Relaxed structures: P63mc ZnO(11-20) on I-4 Cu2ZnSnS4(100)

2 cells of ZnO(11-20) on 1 of Cu2ZnSnS4(100), with [0001] along [010]; the film is strained by +3.7% and −3.8% in the plane and +0.4% along its normal. The learned potential PET-MAD placed the film on the substrate, for up to three pairs of terminations. DFT then relaxed up to 6 Å on each side of the interface, with the rest of the substrate held and the rest of the film rigid, and the same atoms of each slab alone.

The interface (18 Cu, 56 O, 36 S, 9 Sn and 65 Zn atoms), relaxed in r2SCAN+rVV10:
184
Lattice="5.3958 0 0 0 10.7689 0 0 0 60.48" pbc="T T F"
S 1.843 4.797 7.096
S 3.369 6.274 7.2
Sn 2.123 8.341 8.31
Zn 5.387 5.524 8.486
Cu 2.264 3.329 8.686
Cu 0.347 10.395 9.076
S 1.499 1.409 9.618
S 4.068 4.079 9.771
S 4.008 9.297 9.784
S 1.252 6.74 9.994
Cu 2.706 5.37 11.089
Zn 2.773 10.751 11.082
Sn 0.036 2.68 11.174
Cu 5.345 8.118 11.237
S 4.066 6.667 12.441
S 1.458 4.083 12.55
S 1.294 9.521 12.451
S 4.011 1.289 12.567
Cu 0 0 13.846
Cu 2.698 2.692 13.846
Zn 0 5.385 13.846
Sn 2.698 8.077 13.846
S 1.393 1.3 15.117
S 3.968 4.085 15.152
S 4.125 9.469 15.239
S 1.305 6.684 15.274
Zn 2.698 0 16.544
Sn 0 2.692 16.544
Cu 2.698 5.385 16.544
Cu 0 8.077 16.544
S 4.091 6.684 17.815
S 1.27 9.469 17.849
S 1.428 4.085 17.937
S 4.003 1.3 17.972
Cu 0 0 19.242
Cu 2.698 2.692 19.242
Zn 0 5.385 19.242
Sn 2.698 8.077 19.242
S 1.393 1.3 20.513
S 3.968 4.085 20.547
S 4.125 9.469 20.635
S 1.305 6.684 20.67
Zn 2.698 0 21.94
Sn 0 2.692 21.94
Cu 2.698 5.385 21.94
Cu 0 8.077 21.94
S 4.091 6.684 23.21
S 1.27 9.469 23.245
S 1.428 4.085 23.333
S 4.003 1.3 23.368
Cu 0 0 24.638
Cu 2.698 2.692 24.638
Zn 0 5.385 24.638
Sn 2.698 8.077 24.638
S 1.306 1.365 25.903
S 4.048 4.01 25.944
S 1.282 6.728 26.049
S 4.096 9.491 25.998
Cu 2.854 5.481 27.171
Zn 2.538 10.732 27.244
Cu 0.066 8.185 27.352
Sn 5.325 2.612 27.574
S 1.632 4.15 28.498
S 4.036 6.853 28.454
S 3.859 1.057 28.73
S 1.228 9.549 28.746
Zn 0.027 5.579 29.714
Cu 5.075 10.499 30.124
Sn 3.071 8.589 30.223
S 4.498 3.584 30.393
Cu 2.192 3.697 30.569
S 1.314 6.977 31.042
O 5.122 0.165 32.132
Zn 0.447 9.054 32.284
O 2.397 9.346 32.271
O 1.991 3.912 32.436
Zn 0.012 4.012 32.45
Zn 2.712 5.779 32.471
Zn 3.289 0.232 32.573
O 4.575 5.717 32.689
Zn 0.34 1.145 33.797
O 2.304 1.177 33.884
Zn 2.93 3.055 33.926
O 4.951 8.482 33.92
O 4.894 2.908 33.98
Zn 2.985 8.385 33.957
Zn 0.155 6.593 34.058
O 2.112 6.658 34.144
O 4.989 0.36 35.482
Zn 3.016 0.359 35.579
Zn 0.227 3.85 35.57
O 2.208 3.856 35.568
Zn 2.934 5.692 35.627
Zn 0.305 9.295 35.557
O 2.279 9.31 35.55
O 4.896 5.673 35.68
Zn 0.266 1.177 37.162
O 2.248 1.18 37.173
Zn 2.959 3.02 37.189
O 4.931 2.998 37.203
Zn 0.271 6.599 37.213
O 2.235 6.601 37.226
Zn 2.97 8.42 37.176
O 4.951 8.441 37.16
Zn 2.962 0.328 38.804
O 4.943 0.337 38.804
Zn 0.264 3.887 38.804
O 2.245 3.877 38.803
Zn 2.962 5.712 38.804
O 4.943 5.722 38.804
Zn 0.264 9.271 38.804
O 2.245 9.262 38.803
Zn 0.264 1.195 40.426
O 2.245 1.185 40.426
Zn 2.962 3.02 40.426
O 4.943 3.029 40.426
Zn 0.264 6.579 40.426
O 2.245 6.569 40.426
Zn 2.962 8.405 40.426
O 4.943 8.414 40.426
Zn 2.962 0.328 42.048
O 4.943 0.337 42.049
Zn 0.264 3.887 42.048
O 2.245 3.877 42.048
Zn 2.962 5.712 42.048
O 4.943 5.722 42.049
Zn 0.264 9.271 42.048
O 2.245 9.262 42.048
Zn 0.264 1.195 43.671
O 2.245 1.185 43.67
Zn 2.962 3.02 43.671
O 4.943 3.029 43.671
Zn 0.264 6.579 43.671
O 2.245 6.569 43.67
Zn 2.962 8.405 43.671
O 4.943 8.414 43.671
Zn 2.962 0.328 45.293
O 4.943 0.337 45.293
Zn 0.264 3.887 45.293
O 2.245 3.877 45.293
Zn 2.962 5.712 45.293
O 4.943 5.722 45.293
Zn 0.264 9.271 45.293
O 2.245 9.262 45.293
Zn 0.264 1.195 46.915
O 2.245 1.185 46.915
Zn 2.962 3.02 46.915
O 4.943 3.029 46.916
Zn 0.264 6.579 46.915
O 2.245 6.569 46.915
Zn 2.962 8.405 46.915
O 4.943 8.414 46.916
Zn 2.962 0.328 48.538
O 4.943 0.337 48.538
Zn 0.264 3.887 48.538
O 2.245 3.877 48.537
Zn 2.962 5.712 48.538
O 4.943 5.722 48.538
Zn 0.264 9.271 48.538
O 2.245 9.262 48.537
Zn 0.276 1.215 50.133
Zn 2.974 3.002 50.134
Zn 0.276 6.599 50.133
Zn 2.974 8.386 50.134
O 2.254 1.169 50.165
O 4.952 3.049 50.166
O 2.254 6.554 50.165
O 4.952 8.433 50.166
Zn 2.966 0.278 51.816
O 4.939 0.374 51.773
O 2.242 3.847 51.773
Zn 0.268 3.943 51.814
Zn 2.966 5.663 51.816
O 4.939 5.758 51.773
O 2.242 9.232 51.773
Zn 0.268 9.327 51.814
Zn 0.425 1.435 53.154
Zn 3.125 2.789 53.157
Zn 0.425 6.82 53.154
Zn 3.125 8.173 53.157
O 2.241 1.157 53.389
O 4.94 3.071 53.39
O 2.241 6.541 53.389
O 4.94 8.455 53.39

The strained slab of P63mc ZnO(11-20) alone (56 O and 56 Zn atoms), relaxed in r2SCAN+rVV10:
112
Lattice="5.3958 0 0 0 10.7689 0 0 0 34.56" pbc="T T F"
O 4.938 0.373 6.75
O 2.238 3.843 6.755
O 4.937 5.757 6.753
O 2.239 9.228 6.753
Zn 3.123 0.092 6.99
Zn 0.424 4.123 6.99
Zn 3.123 5.476 6.991
Zn 0.424 9.508 6.99
Zn 0.262 1.248 8.327
Zn 2.96 2.965 8.327
Zn 0.263 6.632 8.328
Zn 2.961 8.35 8.327
O 2.237 1.15 8.373
O 4.935 3.064 8.37
O 2.238 6.535 8.373
O 4.936 8.448 8.371
Zn 2.969 0.303 10.011
O 4.948 0.356 9.977
Zn 0.27 3.906 10.011
O 2.249 3.856 9.978
Zn 2.969 5.688 10.011
O 4.948 5.741 9.977
O 2.25 9.24 9.978
Zn 0.27 9.291 10.012
Zn 0.261 1.196 11.604
O 2.242 1.178 11.61
Zn 2.96 3.011 11.602
O 4.94 3.03 11.609
Zn 0.261 6.58 11.604
O 2.242 6.563 11.61
Zn 2.96 8.395 11.603
O 4.94 8.414 11.609
Zn 2.964 0.324 13.223
O 4.945 0.333 13.223
Zn 0.266 3.883 13.223
O 2.247 3.873 13.222
Zn 2.964 5.708 13.223
O 4.945 5.717 13.223
Zn 0.266 9.267 13.223
O 2.247 9.257 13.222
Zn 0.266 1.19 14.845
O 2.247 1.181 14.845
Zn 2.964 3.016 14.845
O 4.945 3.025 14.846
Zn 0.266 6.575 14.845
O 2.247 6.565 14.845
Zn 2.964 8.4 14.845
O 4.945 8.409 14.846
Zn 2.964 0.324 16.468
O 4.945 0.333 16.468
Zn 0.266 3.883 16.468
O 2.247 3.873 16.467
Zn 2.964 5.708 16.468
O 4.945 5.717 16.468
Zn 0.266 9.267 16.468
O 2.247 9.257 16.467
Zn 0.266 1.19 18.09
O 2.247 1.181 18.09
Zn 2.964 3.016 18.09
O 4.945 3.025 18.09
Zn 0.266 6.575 18.09
O 2.247 6.565 18.09
Zn 2.964 8.4 18.09
O 4.945 8.409 18.09
Zn 2.964 0.324 19.712
O 4.945 0.333 19.713
Zn 0.266 3.883 19.712
O 2.247 3.873 19.712
Zn 2.964 5.708 19.712
O 4.945 5.717 19.713
Zn 0.266 9.267 19.712
O 2.247 9.257 19.712
Zn 0.266 1.19 21.335
O 2.247 1.181 21.334
Zn 2.964 3.016 21.334
O 4.945 3.025 21.335
Zn 0.266 6.575 21.335
O 2.247 6.565 21.334
Zn 2.964 8.4 21.334
O 4.945 8.409 21.335
Zn 2.964 0.324 22.957
O 4.945 0.333 22.957
Zn 0.266 3.883 22.957
O 2.247 3.873 22.956
Zn 2.964 5.708 22.957
O 4.945 5.717 22.957
Zn 0.266 9.267 22.957
O 2.247 9.257 22.956
Zn 0.278 1.21 24.552
O 2.256 1.165 24.584
Zn 2.976 2.997 24.553
O 4.954 3.044 24.585
O 2.256 6.549 24.584
Zn 0.278 6.595 24.552
Zn 2.976 8.382 24.553
O 4.954 8.429 24.585
Zn 2.968 0.274 26.235
O 4.941 0.37 26.192
O 2.244 3.843 26.192
Zn 0.27 3.938 26.233
Zn 2.968 5.658 26.235
O 4.941 5.754 26.192
O 2.244 9.227 26.192
Zn 0.27 9.323 26.233
Zn 0.427 1.431 27.573
Zn 3.127 2.784 27.576
Zn 0.427 6.815 27.573
Zn 3.127 8.169 27.576
O 2.243 1.152 27.808
O 4.942 3.066 27.809
O 2.243 6.537 27.808
O 4.942 8.45 27.809

The interface (18 Cu, 56 O, 36 S, 9 Sn and 65 Zn atoms), relaxed in r2SCAN+rVV10:
184
Lattice="5.3958 0 0 0 10.7689 0 0 0 60.48" pbc="T T F"
S 1.429 9.623 6.834
S 3.938 6.584 6.899
Sn 2.661 8.156 8.148
Cu 0.255 10.191 8.54
Zn 5.148 5.97 8.598
Cu 2.686 2.675 9.366
S 1.24 1.166 9.692
S 4.138 4.163 9.744
S 1.423 6.748 9.842
S 4.058 9.38 9.823
Cu 2.729 5.372 11.119
Cu 0.019 8.05 11.103
Zn 2.709 10.719 11.117
Sn 0.029 2.676 11.207
S 4.102 6.687 12.419
S 1.262 9.462 12.457
S 3.975 1.28 12.582
S 1.463 4.11 12.553
Cu 0 0 13.845
Cu 2.698 2.692 13.845
Zn 0 5.385 13.845
Sn 2.698 8.077 13.845
S 1.393 1.3 15.116
S 3.968 4.085 15.15
S 4.125 9.469 15.238
S 1.305 6.684 15.273
Zn 2.698 0 16.543
Sn 0 2.692 16.543
Cu 2.698 5.385 16.543
Cu 0 8.077 16.543
S 4.091 6.684 17.813
S 1.27 9.469 17.848
S 1.428 4.085 17.936
S 4.003 1.3 17.97
Cu 0 0 19.241
Cu 2.698 2.692 19.241
Zn 0 5.385 19.241
Sn 2.698 8.077 19.241
S 1.393 1.3 20.511
S 3.968 4.085 20.546
S 4.125 9.469 20.634
S 1.305 6.684 20.668
Zn 2.698 0 21.939
Sn 0 2.692 21.939
Cu 2.698 5.385 21.939
Cu 0 8.077 21.939
S 4.091 6.684 23.209
S 1.27 9.469 23.244
S 1.428 4.085 23.332
S 4.003 1.3 23.366
Cu 0 0 24.637
Cu 2.698 2.692 24.637
Zn 0 5.385 24.637
Sn 2.698 8.077 24.637
S 1.428 1.245 25.887
S 3.96 4.116 25.905
S 1.294 6.681 26.069
S 4.101 9.476 26.061
Sn 0.023 2.694 27.22
Cu 2.616 5.293 27.34
Cu 5.377 8.077 27.365
Zn 2.629 10.723 27.461
S 4.095 1.322 28.64
S 4.026 6.65 28.557
S 1.528 3.822 28.728
S 1.331 9.272 28.754
Zn 0.311 5.527 29.455
Sn 2.951 8.051 30.314
Cu 3.484 1.863 30.662
Cu 0.537 9.758 30.758
S 3.762 10.32 30.962
S 1.453 6.307 31.22
O 3.21 2.45 32.446
O 0.509 4.082 32.632
Zn 2.389 4.246 32.605
Zn 0.13 7.641 32.648
O 3.6 7.72 32.591
O 0.9 9.443 32.718
Zn 5.111 2.42 32.777
Zn 2.822 9.542 32.878
Zn 2.603 1.515 34.139
O 3.325 5.005 34.145
O 0.638 1.457 34.163
Zn 5.305 5.035 34.202
Zn 2.715 6.872 34.155
Zn 0.017 10.358 34.193
O 0.743 6.811 34.318
O 3.455 10.526 34.389
Zn 5.324 2.331 35.824
O 3.345 2.362 35.766
O 0.644 4.157 35.828
Zn 2.615 4.195 35.808
O 3.4 7.722 35.813
Zn 5.378 7.729 35.862
Zn 2.672 9.55 35.91
O 0.708 9.559 35.861
O 0.682 1.5 37.43
Zn 2.663 1.509 37.419
O 3.369 5.023 37.425
Zn 5.349 5.031 37.444
Zn 2.664 6.861 37.438
O 0.692 6.856 37.469
Zn 5.363 10.435 37.454
O 3.394 10.45 37.485
O 3.377 2.338 39.061
Zn 5.358 2.348 39.061
O 0.679 4.183 39.061
Zn 2.66 4.173 39.061
O 3.377 7.723 39.061
Zn 5.358 7.732 39.061
O 0.679 9.567 39.061
Zn 2.66 9.558 39.061
O 0.679 1.49 40.684
Zn 2.66 1.481 40.683
O 3.377 5.03 40.683
Zn 5.358 5.04 40.683
O 0.679 6.875 40.684
Zn 2.66 6.865 40.683
O 3.377 10.415 40.683
Zn 5.358 10.425 40.683
O 3.377 2.338 42.305
Zn 5.358 2.348 42.306
O 0.679 4.183 42.306
Zn 2.66 4.173 42.306
O 3.377 7.723 42.305
Zn 5.358 7.732 42.306
O 0.679 9.567 42.306
Zn 2.66 9.558 42.306
O 0.679 1.49 43.928
Zn 2.66 1.481 43.928
O 3.377 5.03 43.928
Zn 5.358 5.04 43.928
O 0.679 6.875 43.928
Zn 2.66 6.865 43.928
O 3.377 10.415 43.928
Zn 5.358 10.425 43.928
O 3.377 2.338 45.55
Zn 5.358 2.348 45.55
O 0.679 4.183 45.551
Zn 2.66 4.173 45.55
O 3.377 7.723 45.55
Zn 5.358 7.732 45.55
O 0.679 9.567 45.551
Zn 2.66 9.558 45.55
O 0.679 1.49 47.173
Zn 2.66 1.481 47.173
O 3.377 5.03 47.172
Zn 5.358 5.04 47.173
O 0.679 6.875 47.173
Zn 2.66 6.865 47.173
O 3.377 10.415 47.172
Zn 5.358 10.425 47.173
O 3.377 2.338 48.795
Zn 5.358 2.348 48.795
O 0.679 4.183 48.795
Zn 2.66 4.173 48.795
O 3.377 7.723 48.795
Zn 5.358 7.732 48.795
O 0.679 9.567 48.795
Zn 2.66 9.558 48.795
O 0.67 1.51 50.423
Zn 2.648 1.463 50.392
O 3.369 5.014 50.422
Zn 5.346 5.06 50.39
Zn 2.648 6.847 50.392
O 0.67 6.894 50.423
O 3.369 10.399 50.422
Zn 5.346 10.445 50.39
O 3.38 2.308 52.03
O 0.683 4.219 52.03
O 3.38 7.693 52.03
O 0.683 9.604 52.03
Zn 5.354 2.404 52.071
Zn 2.656 4.123 52.073
Zn 5.354 7.788 52.071
Zn 2.656 9.508 52.073
Zn 2.497 1.25 53.414
Zn 5.198 5.28 53.411
Zn 2.497 6.634 53.414
Zn 5.198 10.665 53.411
O 0.683 1.531 53.648
O 3.382 5.002 53.647
O 0.683 6.916 53.648
O 3.382 10.386 53.647
